Relaxed crystal structures

KHSiO3 (Cmce), relaxed in r2SCAN+rVV10:
{"group": "Cmce", "cell": {"a": 11.457, "b": 9.588, "c": 11.121}, "sites": [["K", "8e", 0.25, 0.2367, 0.25], ["K", "8f", 0, 0.1828, 0.5428], ["H", "8c", 0.25, 0.25, 0], ["H", "8f", 0, 0.165, 0.3112], ["Si", "8d", 0.1986, 0, 0], ["Si", "8f", 0, 0.0165, 0.8143], ["O", "8f", 0, 0.0592, 0.3174], ["O", "8f", 0, 0.1801, 0.8013], ["O", "16g", 0.1137, 0.0477, 0.113], ["O", "16g", 0.226, 0.135, 0.5347]]}

Si2O3(OH)2 (Cmc21), relaxed in r2SCAN+rVV10:
{"group": "Cmc2_1", "cell": {"a": 7.943, "b": 11.429, "c": 4.859}, "sites": [["Si", "8b", 0.1969, 0.1811, 0], ["O", "8b", 0.2201, 0.2148, 0.3205], ["O", "4a", 0, 0.1696, 0.9263], ["O", "8b", 0.2928, 0.0589, -0.0685], ["H", "8b", 0.3047, 0.007, 0.0911]]}

Si(OH)4 (I41/a), relaxed in r2SCAN+rVV10:
{"group": "I4_1/a", "origin": 1, "cell": {"a": 7.816, "c": 6.091}, "sites": [["Si", "4a", 0, 0, 0], ["O", "16f", 0.1561, 0.0747, 0.149], ["H", "16f", 0.1292, 0.1639, 0.2584]]}

Be4Si2O7(OH)2·H2O (Imm2), relaxed in r2SCAN+rVV10:
{"group": "Imm2", "cell": {"a": 7.763, "b": 9.342, "c": 4.59}, "sites": [["Be", "8e", 0.1917, 0.1672, 0], ["Si", "4d", 0, 0.1645, 0.5114], ["O", "8e", 0.1727, 0.2283, 0.6632], ["O", "4d", 0, 0.1808, 0.1609], ["O", "4c", 0.2654, 0, 1.0205], ["O", "2a", 0, 0, 0.6096], ["O", "2b", 0.5, 0, 0.5125], ["H", "4c", 0.3572, 0, 0.1645], ["H", "4c", 0.4023, 0, 0.6452]]}

Si3O5(OH)2 (C2), relaxed in r2SCAN+rVV10:
{"group": "C2", "cell": {"a": 8.365, "b": 4.983, "c": 13.338, "beta": 93.28}, "sites": [["Si", "4c", 0.2749, 0.2815, 0.0668], ["Si", "4c", 0.0182, 0.4844, 0.2013], ["Si", "4c", 0.2674, 0.765, 0.3372], ["O", "4c", 0.2955, 0.5745, 0.0179], ["O", "4c", 0.4472, 0.1809, 0.1131], ["O", "4c", 0.1529, 0.2945, 0.1565], ["O", "4c", 0.3766, 0.8024, 0.2421], ["O", "4c", 0.0939, 0.6586, 0.2944], ["O", "4c", 0.2503, 0.0498, 0.3943], ["O", "4c", 0.3476, 0.5512, 0.4177], ["H", "4c", 0.1986, 0.0507, 0.459], ["H", "4c", 0.3321, 0.3606, 0.3999]]}

Si4O7(OH)2 (P21), relaxed in r2SCAN+rVV10:
{"group": "P2_1", "cell": {"a": 4.857, "b": 4.998, "c": 15.607, "beta": 97.55}, "sites": [["Si", "2a", 0.9576, 0.8251, 0.0542], ["Si", "2a", 0.5045, 0.7264, 0.1651], ["Si", "2a", 0.6816, 0.2266, 0.2733], ["Si", "2a", 0.23, 0.302, 0.3863], ["O", "2a", 1.0224, 0.1271, 0.0265], ["O", "2a", 0.6493, 0.8147, 0.082], ["O", "2a", 0.1726, 0.7363, 0.1372], ["O", "2a", 0.598, 0.4255, 0.1926], ["O", "2a", 0.5869, 0.9256, 0.2458], ["O", "2a", 1.0135, 0.2268, 0.3014], ["O", "2a", 0.5337, 0.3235, 0.3552], ["O", "2a", 0.1457, 0.5844, 0.4268], ["O", "2a", 0.2284, 0.0812, 0.4626], ["H", "2a", -0.0059, 0.5789, 0.4635], ["H", "2a", 0.2344, 0.8903, 0.4457]]}

MgSiO2(OH)2 (P21/c), relaxed in r2SCAN+rVV10:
{"group": "P2_1/c", "cell": {"a": 5.832, "b": 4.169, "c": 5.338, "beta": 119.93}, "sites": [["Mg", "2a", 0, 0, 0], ["Si", "2b", 0.5, 0, 0], ["O", "4e", 0.2111, 0.266, 0.3604], ["O", "4e", 0.6494, 0.2274, 0.3402], ["H", "4e", 0.2697, 0.0553, 0.4855]]}

Si9O16(OH)4 (C2), relaxed in r2SCAN+rVV10:
{"group": "C2", "cell": {"a": 8.383, "b": 4.95, "c": 18.704, "beta": 92.32}, "sites": [["Si", "2a", 0, 0.486, 0], ["Si", "4c", 0.2412, 0.7834, 0.096], ["Si", "4c", 0.2877, 0.2839, 0.1913], ["Si", "4c", 0.0271, 0.4844, 0.2872], ["Si", "4c", 0.2725, 0.7667, 0.384], ["O", "4c", 0.3631, 0.7961, 0.0313], ["O", "4c", 0.0712, 0.6755, 0.0641], ["O", "4c", 0.219, 0.0795, 0.1301], ["O", "4c", 0.3111, 0.5797, 0.1571], ["O", "4c", 0.4581, 0.1812, 0.2242], ["O", "4c", 0.1631, 0.2944, 0.2551], ["O", "4c", 0.3849, 0.8016, 0.3165], ["O", "4c", 0.1005, 0.6599, 0.3534], ["O", "4c", 0.2528, 0.0542, 0.4242], ["O", "4c", 0.3501, 0.5541, 0.442], ["H", "4c", 0.1993, 0.0548, 0.4703], ["H", "4c", 0.3355, 0.3619, 0.4295]]}

Si3O5(OH)2 (C2), relaxed in r2SCAN:
{"group": "C2", "cell": {"a": 8.475, "b": 5.031, "c": 13.491, "beta": 92.72}, "sites": [["Si", "4c", 0.2712, 0.2815, 0.0665], ["Si", "4c", 0.0156, 0.4928, 0.2004], ["Si", "4c", 0.265, 0.7677, 0.3358], ["O", "4c", 0.2935, 0.5673, 0.0149], ["O", "4c", 0.4395, 0.1864, 0.1152], ["O", "4c", 0.1458, 0.304, 0.1528], ["O", "4c", 0.3793, 0.8112, 0.2449], ["O", "4c", 0.0957, 0.6682, 0.2894], ["O", "4c", 0.2474, 0.0467, 0.3945], ["O", "4c", 0.3369, 0.5497, 0.4149], ["H", "4c", 0.2019, 0.0446, 0.4603], ["H", "4c", 0.3203, 0.3617, 0.3972]]}

Si3O5(OH)2 (C2/c), relaxed in r2SCAN+rVV10:
{"group": "C2/c", "cell": {"a": 8.363, "b": 4.978, "c": 26.664, "beta": 93.29}, "sites": [["Si", "8f", 0.2747, 0.2096, 0.2834], ["Si", "8f", 0.0177, 0.4114, 0.3507], ["Si", "8f", 0.2667, 0.6935, 0.4186], ["O", "8f", 0.2952, 0.5032, 0.2591], ["O", "8f", 0.4469, 0.1091, 0.3067], ["O", "8f", 0.1522, 0.2215, 0.3282], ["O", "8f", 0.3757, 0.7294, 0.371], ["O", "8f", 0.0934, 0.5846, 0.3975], ["O", "8f", 0.2491, 0.9795, 0.4468], ["O", "8f", 0.3479, 0.4833, 0.4594], ["H", "8f", 0.1959, -0.0174, 0.479], ["H", "8f", 0.3331, 0.2915, 0.4514]]}
